Relaxed surfaces of PbSbF9 (C2/c)

Miller indices refer to the conventional cell with roughly a = 4.9 Å, b = 24.4 Å, c = 6.7 Å, beta = 126.7°. A slab's termination, or an adsorbate's site, needn't be the most stable one. Unless it was free, the lattice is the bulk crystal's, which may come from another functional.

A (010) slab (18 F, 2 Pb and 2 Sb atoms), relaxed in r2SCAN+rVV10:
22
Lattice="4.8778 0 0 -0.8831 5.3256 0 0 0 25.0809" pbc="T T F"
F 4.289 3.153 7.339
F 1.703 4.835 7.339
Sb 0.557 3.994 8.523
F 0.362 0.166 8.74
F 1.635 2.497 8.74
F 4.289 3.296 10.057
F 1.703 4.692 10.057
F 0.068 0.393 11.381
F 1.929 2.27 11.381
Pb 2.996 3.994 11.712
F 2.439 0 12.54
F -0.442 2.663 12.54
Pb 0.999 1.331 13.369
F 2.065 3.055 13.7
F 3.927 4.933 13.7
F 2.291 0.634 15.024
F -0.294 2.029 15.024
F 2.36 2.829 16.341
F 3.632 5.16 16.341
Sb 3.438 1.331 16.558
F 2.292 0.491 17.742
F -0.295 2.172 17.742

A (010) slab (36 F, 4 Pb and 4 Sb atoms), relaxed in r2SCAN+rVV10 with the first 26 atoms held:
44
Lattice="4.8778 0 0 -0.8831 5.3256 0 0 0 37.3153" pbc="T T F"
Pb 2.996 3.994 11.629
F 2.439 0 12.54
F -0.442 2.663 12.54
Pb 0.999 1.331 13.452
F 2.081 3.056 13.739
F 3.911 4.932 13.739
F 2.311 0.57 15.109
F -0.313 2.093 15.109
F 2.288 2.805 16.433
F 3.704 5.183 16.433
Sb 3.438 1.331 16.663
F 2.331 0.421 17.871
F -0.333 2.242 17.871
F 1.889 3.084 19.444
F -0.775 4.905 19.444
Sb 2.996 3.994 20.652
F 2.729 0.142 20.882
F 4.146 2.521 20.882
F 1.869 3.233 22.206
F -0.755 4.756 22.206
F 2.523 0.394 23.577
F 4.352 2.269 23.577
Pb 0.557 3.994 23.864
F 0 0 24.775
F 1.997 2.663 24.775
Pb 3.438 1.331 25.686
F 4.3 3.144 7.283
F 1.692 4.844 7.283
Sb 0.557 3.994 8.471
F 0.345 0.154 8.698
F 1.652 2.509 8.698
F 4.301 3.275 10.001
F 1.691 4.714 10.001
F 0.078 0.373 11.375
F 1.919 2.29 11.375
F -0.364 3.036 25.94
F 1.478 4.953 25.94
F 4.742 0.612 27.314
F 2.133 2.051 27.314
F -0.096 2.816 28.617
F 1.211 5.172 28.617
Sb 0.999 1.331 28.844
F 4.741 0.481 30.032
F 2.134 2.182 30.032
